Relaxed structures from a DFT study of the reaction CH3OH* + Cl* → CH3O* + HCl* on Ir(111) precovered with 7.8 Cl per nm²

They can include metastable forms and reference structures, such as a clean host or a free molecule. Learned potentials proposed many of the starting structures, and made any amorphous part.

A slab (Cl8Ir96), relaxed in rev-vdW-DF2 with the first 64 atoms held:
104
Lattice="10.9144 0 0 -5.4572 9.4522 0 0 0 30" pbc="T T F"
Ir 1.364 0.788 6
Ir 4.093 0.788 6
Ir 6.822 0.788 6
Ir 9.55 0.788 6
Ir 0 3.151 6
Ir 2.729 3.151 6
Ir 5.457 3.151 6
Ir 8.186 3.151 6
Ir -1.364 5.514 6
Ir 1.364 5.514 6
Ir 4.093 5.514 6
Ir 6.822 5.514 6
Ir -2.729 7.877 6
Ir 0 7.877 6
Ir 2.729 7.877 6
Ir 5.457 7.877 6
Ir 0 0 8.228
Ir 2.729 0 8.228
Ir 5.457 0 8.228
Ir 8.186 0 8.228
Ir -1.364 2.363 8.228
Ir 1.364 2.363 8.228
Ir 4.093 2.363 8.228
Ir 6.822 2.363 8.228
Ir -2.729 4.726 8.228
Ir 0 4.726 8.228
Ir 2.729 4.726 8.228
Ir 5.457 4.726 8.228
Ir -4.093 7.089 8.228
Ir -1.364 7.089 8.228
Ir 1.364 7.089 8.228
Ir 4.093 7.089 8.228
Ir 0 1.575 10.456
Ir 2.729 1.575 10.456
Ir 5.457 1.575 10.456
Ir 8.186 1.575 10.456
Ir -1.364 3.938 10.456
Ir 1.364 3.938 10.456
Ir 4.093 3.938 10.456
Ir 6.822 3.938 10.456
Ir -2.729 6.301 10.456
Ir 0 6.301 10.456
Ir 2.729 6.301 10.456
Ir 5.457 6.301 10.456
Ir -4.093 8.665 10.456
Ir -1.364 8.665 10.456
Ir 1.364 8.665 10.456
Ir 4.093 8.665 10.456
Ir 1.364 0.788 12.684
Ir 4.093 0.788 12.684
Ir 6.822 0.788 12.684
Ir 9.55 0.788 12.684
Ir 0 3.151 12.684
Ir 2.729 3.151 12.684
Ir 5.457 3.151 12.684
Ir 8.186 3.151 12.684
Ir -1.364 5.514 12.684
Ir 1.364 5.514 12.684
Ir 4.093 5.514 12.684
Ir 6.822 5.514 12.684
Ir -2.729 7.877 12.684
Ir 0 7.877 12.684
Ir 2.729 7.877 12.684
Ir 5.457 7.877 12.684
Ir 2.738 0.004 14.871
Ir 5.46 0.007 14.942
Ir 9.545 2.346 14.938
Ir 1.359 2.374 14.892
Ir 4.101 2.357 14.948
Ir 0.008 4.732 14.932
Ir 2.739 4.72 14.865
Ir 8.177 4.722 14.934
Ir -1.354 7.08 14.883
Ir 1.372 7.097 14.872
Ir 4.091 7.088 14.875
Ir 6.822 7.076 14.881
Ir -5.454 9.449 14.913
Ir 8.184 0.004 14.966
Ir 6.827 2.356 14.989
Ir 5.466 4.712 14.953
Ir 2.737 6.294 17.005
Ir -4.087 8.645 17.008
Ir -1.365 8.674 17.042
Ir 0.011 1.599 17.093
Ir 2.713 1.575 17.076
Ir -1.34 3.945 17.071
Ir 4.083 3.944 17.089
Ir 1.362 3.969 17.086
Ir -2.7 6.261 17.075
Ir 0.026 6.285 17.104
Ir 5.443 6.299 17.085
Ir 1.372 8.639 17.102
Ir 4.102 8.637 17.094
Ir 5.436 1.56 17.167
Ir 8.222 1.555 17.171
Ir 6.834 3.959 17.158
Cl -2.644 7.801 18.993
Cl 1.318 1.377 19.126
Cl 2.794 4.378 19.104
Cl 0.796 7.427 19.142
Cl 4.749 7.478 19.142
Cl 5.13 1.424 19.443
Cl 8.518 1.419 19.45
Cl 6.908 4.33 19.434
